Relaxed surfaces of GdTiO3 (Pnma)

Miller indices refer to the conventional cell with roughly a = 5.7 Å, b = 7.7 Å, c = 5.4 Å. A slab's termination, or an adsorbate's site, needn't be the most stable one. Unless it was free, the lattice is the bulk crystal's, which may come from another functional.

A (010) slab (4 Gd, 12 O and 4 Ti atoms, net moment 25 μB), relaxed in RPBE with the first 10 atoms held:
20
Lattice="5.4601 0 0 0 5.7332 0 0 0 21.6527" pbc="T T F"
Gd 2.632 0.384 10.055
O 3.302 2.68 10.055
Gd 0.098 3.251 10.055
O 4.888 5.547 10.055
O 1.075 1.714 11.598
O 1.655 4.581 11.598
Ti 0 0 12.009
Ti 2.73 2.867 12.009
O 3.805 1.152 12.42
O 4.385 4.019 12.42
O 3.812 1.209 7.864
O 4.378 4.076 7.864
Ti 5.278 0.153 8.203
Ti 2.912 3.019 8.203
O 1.116 1.537 8.588
O 1.614 4.404 8.588
Gd 0.057 2.434 13.785
Gd 2.673 5.301 13.785
O 0.575 0.244 13.953
O 2.155 3.111 13.953

A (010) slab (4 Gd, 12 O and 4 Ti atoms, net moment 24.7 μB), relaxed in RPBE with the first 10 atoms held:
20
Lattice="5.4601 0 0 0 5.7332 0 0 0 21.6527" pbc="T T F"
O 3.812 1.209 6.614
O 4.378 4.076 6.614
Ti 5.278 0.153 6.953
Ti 2.912 3.019 6.953
O 1.116 1.537 7.338
O 1.614 4.404 7.338
Gd 2.632 0.384 8.805
O 3.302 2.68 8.805
Gd 0.098 3.251 8.805
O 4.888 5.547 8.805
O 1.034 1.749 10.433
O 1.696 4.616 10.433
Ti 2.766 2.833 10.814
Ti 5.424 5.699 10.814
O 3.775 1.116 11.203
O 4.415 3.982 11.203
Gd 0.094 2.41 12.548
Gd 2.636 5.276 12.548
O 0.535 0.209 12.771
O 2.195 3.075 12.771

A (010) slab (4 Gd, 12 O and 4 Ti atoms, net moment 25 μB), relaxed in RPBE with the first 10 atoms held:
20
Lattice="5.4601 0 0 0 5.7332 0 0 0 21.6527" pbc="T T F"
O 0.575 0.244 6.45
O 2.155 3.111 6.45
Gd 0.057 2.434 6.618
Gd 2.673 5.301 6.618
O 3.805 1.152 7.982
O 4.385 4.019 7.982
Ti 0 0 8.394
Ti 2.73 2.867 8.394
O 1.075 1.714 8.805
O 1.655 4.581 8.805
O 3.24 2.744 10.335
O 4.95 5.611 10.335
Gd 2.604 0.327 10.531
Gd 0.126 3.194 10.531
O 1.186 1.604 11.917
O 1.544 4.471 11.917
Ti 5.307 0.084 12.227
Ti 2.883 2.95 12.227
O 3.874 1.281 12.531
O 4.316 4.148 12.531

A (010) slab with Cl added as an adsorbate (1 Cl, 4 Gd, 12 O and 4 Ti atoms, net moment 25 μB), relaxed in RPBE with the first 10 atoms held:
21
Lattice="5.4601 0 0 0 5.7332 0 0 0 21.6527" pbc="T T F"
O 3.812 1.209 6.614
O 4.378 4.076 6.614
Ti 5.278 0.153 6.953
Ti 2.912 3.019 6.953
O 1.116 1.537 7.338
O 1.614 4.404 7.338
Gd 2.632 0.384 8.805
O 3.302 2.68 8.805
Gd 0.098 3.251 8.805
O 4.888 5.547 8.805
O 1.668 4.594 10.336
O 1.043 1.738 10.387
Ti 2.71 2.863 10.841
Ti 5.458 5.695 10.802
O 3.786 1.131 11.199
O 4.385 3.998 11.259
O 0.64 0.202 12.642
Gd 5.452 2.345 12.661
O 2.085 3.15 12.677
Gd 2.732 5.343 12.666
Cl 3.853 1.141 14.715
